Relaxed crystal structures

CeCoSi2 (Cmcm), relaxed in r2SCAN:
{"group": "Cmcm", "cell": {"a": 4.051, "b": 16.366, "c": 4.006}, "sites": [["Ce", "4c", 0, 0.1098, 0.25], ["Co", "4c", 0, 0.3214, 0.25], ["Si", "4c", 0, 0.4589, 0.25], ["Si", "4c", 0, 0.7503, 0.25]]}

CeCoC2 (Amm2), relaxed in r2SCAN:
{"group": "Amm2", "cell": {"a": 3.759, "b": 4.502, "c": 6.027}, "sites": [["Ce", "2a", 0, 0, 0], ["Co", "2b", 0.5, 0, 0.6082], ["C", "4e", 0.5, 0.1541, 0.3038]]}

CeMoC2 (Pnma), relaxed in r2SCAN:
{"group": "Pnma", "cell": {"a": 5.784, "b": 3.424, "c": 10.911}, "sites": [["Ce", "4c", 0.0812, 0.25, 0.1397], ["Mo", "4c", 0.4148, 0.25, 0.8935], ["C", "4c", 0.7174, 0.25, 1.019], ["C", "4c", 0.1632, 0.25, 0.752]]}

CeB2C (R-3m), relaxed in r2SCAN:
{"group": "R-3m", "cell": {"a": 6.617, "c": 11.304}, "sites": [["Ce", "3a", 0, 0, 0], ["Ce", "6c", 0, 0, 0.3126], ["B", "18g", 0.2754, 0, 0.5], ["C", "9d", 0.5, 0, 0.5]]}

CeReB2 (Pnma), relaxed in r2SCAN:
{"group": "Pnma", "cell": {"a": 5.932, "b": 5.394, "c": 6.518}, "sites": [["Ce", "4c", 0.0034, 0.25, 0.6569], ["Re", "4c", 0.1823, 0.25, 0.1874], ["B", "8d", 0.3713, 0.0815, 0.4611]]}

CeScN2 (R-3m), relaxed in r2SCAN:
{"group": "R-3m", "cell": {"a": 3.368, "c": 16.755}, "sites": [["Ce", "3a", 0, 0, 0], ["Sc", "3b", 0, 0, 0.5], ["N", "6c", 0, 0, 0.2425]]}

CeBeN2 (I-42d), relaxed in r2SCAN:
{"group": "I-42d", "cell": {"a": 5.27, "c": 6.478}, "sites": [["Be", "4a", 0, 0, 0], ["Ce", "4b", 0, 0, 0.5], ["N", "8d", 0.1745, 0.25, 0.125]]}

CeBeN2 (Cmcm), relaxed in r2SCAN:
{"group": "Cmcm", "cell": {"a": 3.229, "b": 10.362, "c": 5.227}, "sites": [["Ce", "4c", 0, 0.3692, 0.25], ["Be", "4c", 0, 0.0992, 0.25], ["N", "4a", 0, 0, 0], ["N", "4c", 0, 0.7002, 0.25]]}

CeWC2 (Pnma), relaxed in r2SCAN:
{"group": "Pnma", "cell": {"a": 5.799, "b": 3.409, "c": 10.921}, "sites": [["Ce", "4c", 0.0809, 0.25, 0.1383], ["W", "4c", 0.415, 0.25, 0.8917], ["C", "4c", 0.7166, 0.25, 0.0184], ["C", "4c", 0.1652, 0.25, 0.7524]]}

CeB2C (Pmma), relaxed in r2SCAN:
{"group": "Pmma", "cell": {"a": 6.115, "b": 3.72, "c": 4.146}, "sites": [["Ce", "2e", 0.25, 0, 0.7954], ["B", "4j", 0.0954, 0.5, 0.3318], ["C", "2b", 0, 0.5, 0]]}

CeReC2 (Pnma), relaxed in r2SCAN:
{"group": "Pnma", "cell": {"a": 5.711, "b": 3.416, "c": 10.77}, "sites": [["Ce", "4c", 0.0842, 0.25, 0.1378], ["Re", "4c", 0.4128, 0.25, 0.8909], ["C", "4c", 0.713, 0.25, 0.0204], ["C", "4c", 0.1598, 0.25, 0.7531]]}

CeOsB2 (Pnma), relaxed in r2SCAN:
{"group": "Pnma", "cell": {"a": 5.871, "b": 5.365, "c": 6.525}, "sites": [["Ce", "4c", 0.0027, 0.25, 0.66], ["Os", "4c", 0.1859, 0.25, 0.1885], ["B", "8d", 0.3716, 0.0876, 0.4624]]}

CeFeB2 (Pnma), relaxed in r2SCAN:
{"group": "Pnma", "cell": {"a": 5.958, "b": 5.386, "c": 5.782}, "sites": [["Ce", "4c", -0.0248, 0.25, 0.622], ["Fe", "4c", 0.206, 0.25, 0.1484], ["B", "8d", 0.3876, 0.0924, 0.4468]]}
